Relaxed crystal structures

Ga5Sb3Te3 (Pmm2), relaxed in r2SCAN+rVV10:
{"group": "Pmm2", "cell": {"a": 4.253, "b": 12.748, "c": 6.075}, "sites": [["Ga", "1a", 0, 0, 0], ["Ga", "2g", 0, 0.3408, 0.0094], ["Ga", "2h", 0.5, 0.1694, 0.5028], ["Sb", "1c", 0.5, 0, 0.2539], ["Sb", "2g", 0, 0.1714, 0.7577], ["Te", "1b", 0, 0.5, 0.7521], ["Te", "2h", 0.5, 0.3475, 0.2809]]}
